Relaxed structures from a DFT study of gaseous SnF4(NMe3); name: tetrafluoro(trimethylamine)tin

They can include metastable forms and fragments. An ion may have rearranged or come apart. Learned potentials proposed many of the starting structures.

The neutral form of SnF4(NMe3) (3 C, 4 F, 9 H, 1 N and 1 Sn atoms, singlet), relaxed in ωB97X-D3(BJ):
18
pbc="F F F"
Sn 0.531 1.722 -0.679
F -0.972 1.508 -1.85
F 2.177 0.835 -1.102
F 1.053 3.422 -1.351
F 0.233 2.31 1.121
C -1.469 -0.188 0.639
N -0.088 -0.284 0.111
C 0.842 -0.681 1.195
C -0.034 -1.275 -0.989
H -2.142 0.118 -0.172
H -1.785 -1.167 1.035
H -1.496 0.562 1.439
H 0.548 -1.666 1.595
H 1.861 -0.734 0.792
H 0.803 0.07 1.994
H 0.99 -1.326 -1.378
H -0.715 -0.961 -1.789
H -0.337 -2.266 -0.611

The cation of SnF4(NMe3) (3 C, 4 F, 9 H, 1 N and 1 Sn atoms, charge +1, doublet), relaxed in ωB97X-D3(BJ):
18
pbc="F F F"
Sn -2.796 -0.729 -1.127
F -2.973 -1.114 -2.945
F -1.771 -2.051 -0.248
F -4.404 -0.396 -0.243
F -1.607 0.736 -0.902
C 1.142 1.714 0.418
N 1.032 0.275 0.421
C 0.582 -0.419 1.605
C 1.394 -0.473 -0.76
H 0.126 2.126 0.265
H 1.52 2.06 1.392
H 1.793 2.044 -0.401
H -0.165 -1.176 1.321
H 0.174 0.293 2.332
H 1.449 -0.945 2.048
H 1.016 -1.501 -0.69
H 0.991 0.04 -1.646
H 2.497 -0.484 -0.84

The anion of SnF4(NMe3) (3 C, 4 F, 9 H, 1 N and 1 Sn atoms, charge -1, doublet), relaxed in ωB97X-D3(BJ):
18
pbc="F F F"
Sn 0.633 1.819 -0.955
F -1.338 1.889 -1.492
F 2.49 1.109 -0.481
F 1.15 3.655 -1.493
F 0.248 2.328 0.908
C -1.47 -0.254 0.596
N -0.111 -0.422 0.088
C 0.821 -0.749 1.164
C -0.056 -1.398 -0.989
H -2.127 0.062 -0.225
H -1.846 -1.196 1.049
H -1.468 0.546 1.349
H 0.552 -1.714 1.646
H 1.84 -0.798 0.759
H 0.797 0.058 1.909
H 0.97 -1.448 -1.383
H -0.725 -1.079 -1.803
H -0.361 -2.41 -0.645

The neutral form of SnF3(NMe3) (3 C, 3 F, 9 H, 1 N and 1 Sn atoms, doublet), relaxed in ωB97X-D3(BJ):
17
pbc="F F F"
Sn 0.483 -1.773 1.142
F 0.852 -2.543 -0.635
F 1.833 -0.596 1.967
F -1.391 -1.626 1.736
C -0.431 1.148 0.884
N -0.021 0.077 -0.05
C 1.177 0.496 -0.81
C -1.128 -0.239 -0.979
H -0.68 2.062 0.32
H -1.308 0.811 1.451
H 0.394 1.353 1.578
H 0.95 1.401 -1.398
H 1.477 -0.318 -1.482
H 1.992 0.706 -0.106
H -0.812 -1.047 -1.65
H -1.388 0.656 -1.569
H -2 -0.567 -0.399

The cation of SnF3(NMe3) (3 C, 3 F, 9 H, 1 N and 1 Sn atoms, charge +1, singlet), relaxed in ωB97X-D3(BJ):
17
pbc="F F F"
Sn 1.179 1.364 0.674
F 1.873 2.159 -0.869
F 2.442 0.422 1.68
F 0.067 2.475 1.685
C -0.765 -0.804 1.104
N -0.114 -0.129 -0.063
C -1.14 0.525 -0.937
C 0.706 -1.105 -0.85
H -1.344 -0.065 1.676
H -1.438 -1.589 0.728
H 0.007 -1.256 1.742
H -1.714 1.251 -0.344
H -1.817 -0.249 -1.328
H -0.638 1.032 -1.773
H 1.465 -1.555 -0.196
H 0.042 -1.891 -1.24
H 1.189 -0.583 -1.688

The anion of SnF3(NMe3) (3 C, 3 F, 9 H, 1 N and 1 Sn atoms, charge -1, singlet), relaxed in ωB97X-D3(BJ):
17
pbc="F F F"
Sn 3.185 -0.682 1.878
F 3.317 -1.539 0.076
F 1.418 -1.528 2.304
F 2.371 1.009 1.18
C 0.135 -0.734 -0.829
N -1.14 -0.147 -0.421
C -1.045 0.393 0.931
C -1.562 0.876 -1.356
H 0.024 -1.204 -1.821
H 0.953 0.013 -0.874
H 0.446 -1.5 -0.106
H -2.039 0.745 1.258
H -0.692 -0.39 1.618
H -0.321 1.231 1.002
H -1.664 0.447 -2.367
H -0.843 1.726 -1.417
H -2.543 1.283 -1.057
